Relaxed structures: In0.1875Al0.6875Ga0.125As/GaAs on GaAs(001)

Each layer is strained to the substrate's lattice, and an alloy is one quasirandom cell.

A superlattice of the two layers (Al17As48Ga26In5), relaxed in r2SCAN:
96
Lattice="7.9917 0 0 0 7.9917 0 0 0 34.4267" pbc="T T T"
Al 7.973 4.01 0.746
In 7.97 7.979 0.748
Al 4.016 4.009 0.753
Al 4.018 7.979 0.75
As 1.995 4.096 2.127
As 5.997 3.985 2.214
As 2.097 7.893 2.216
As 5.896 0.012 2.302
In 2.01 2.019 3.688
Al 5.979 2.014 3.697
Al 2.011 5.975 3.684
Al 5.98 5.978 3.652
As 4.015 5.976 5.101
As 7.972 5.983 5.079
As 4.092 2.004 5.227
As 7.897 1.999 5.202
Al 4.026 4.027 6.565
Al 7.955 4.026 6.566
Al 4.026 7.951 6.559
Ga 7.954 7.952 6.561
As 2.004 4.087 7.908
As 1.998 7.9 7.928
As 5.979 4.004 8.019
As 5.984 7.98 8.038
Al 5.976 2.01 9.449
Ga 2.013 5.982 9.436
Al 5.979 5.981 9.439
In 2.018 2.008 9.451
As 7.98 5.9 10.811
As 7.891 2.094 10.926
As 4.012 5.996 10.893
As 4.098 1.993 11.012
Al 4.027 4.03 12.368
Al 7.958 4.034 12.371
Al 4.03 7.956 12.376
In 7.952 7.956 12.384
As 1.997 4.1 13.727
As 2.097 7.891 13.827
As 5.991 4.022 13.852
As 5.887 7.979 13.955
In 2.013 2.026 15.287
Al 5.975 2.026 15.301
Al 2.014 5.97 15.296
Al 5.976 5.976 15.335
As 0.008 5.99 16.716
As 4.088 2.021 16.828
As 7.898 2.003 16.79
As 3.986 5.971 16.754
Ga 4.007 4.013 18.216
Ga 7.979 4.013 18.177
Ga 4.007 7.977 18.177
Ga 7.98 7.977 18.167
As 1.995 0.001 19.574
As 1.988 3.996 19.59
As 6.002 4.017 19.618
As 5.996 7.972 19.601
Ga 1.995 1.996 20.996
Ga 5.997 1.996 20.997
Ga 1.995 5.997 20.997
Ga 5.997 5.998 21.033
As 0.001 1.996 22.413
As 3.996 1.998 22.409
As 0.009 5.996 22.425
As 3.988 5.995 22.421
Ga 0.003 0.003 23.827
Ga 3.994 0.003 23.827
Ga 0.003 3.994 23.827
Ga 3.994 3.994 23.827
As 1.996 0.002 25.238
As 5.997 0.001 25.235
As 1.998 3.994 25.243
As 5.995 3.996 25.24
Ga 1.996 1.995 26.65
Ga 1.996 5.997 26.65
Ga 5.998 1.995 26.651
Ga 5.998 5.997 26.651
As 0.004 1.996 28.069
As 3.995 1.987 28.051
As 0.002 5.996 28.072
As 3.996 6.005 28.055
Ga 3.994 3.993 29.438
Ga 0.004 0.003 29.491
Ga 3.994 0.003 29.484
Ga 0.005 3.994 29.482
As 2.003 0.001 30.911
As 5.992 0.009 30.897
As 2.023 3.996 30.873
As 5.972 3.987 30.858
Ga 2.021 2.015 32.308
Ga 5.975 2.015 32.305
Ga 2.023 5.978 32.307
Ga 5.977 5.977 32.266
As 7.975 5.897 33.647
As 0.001 2.093 33.678
As 4.023 5.992 33.74
As 3.999 2 33.77
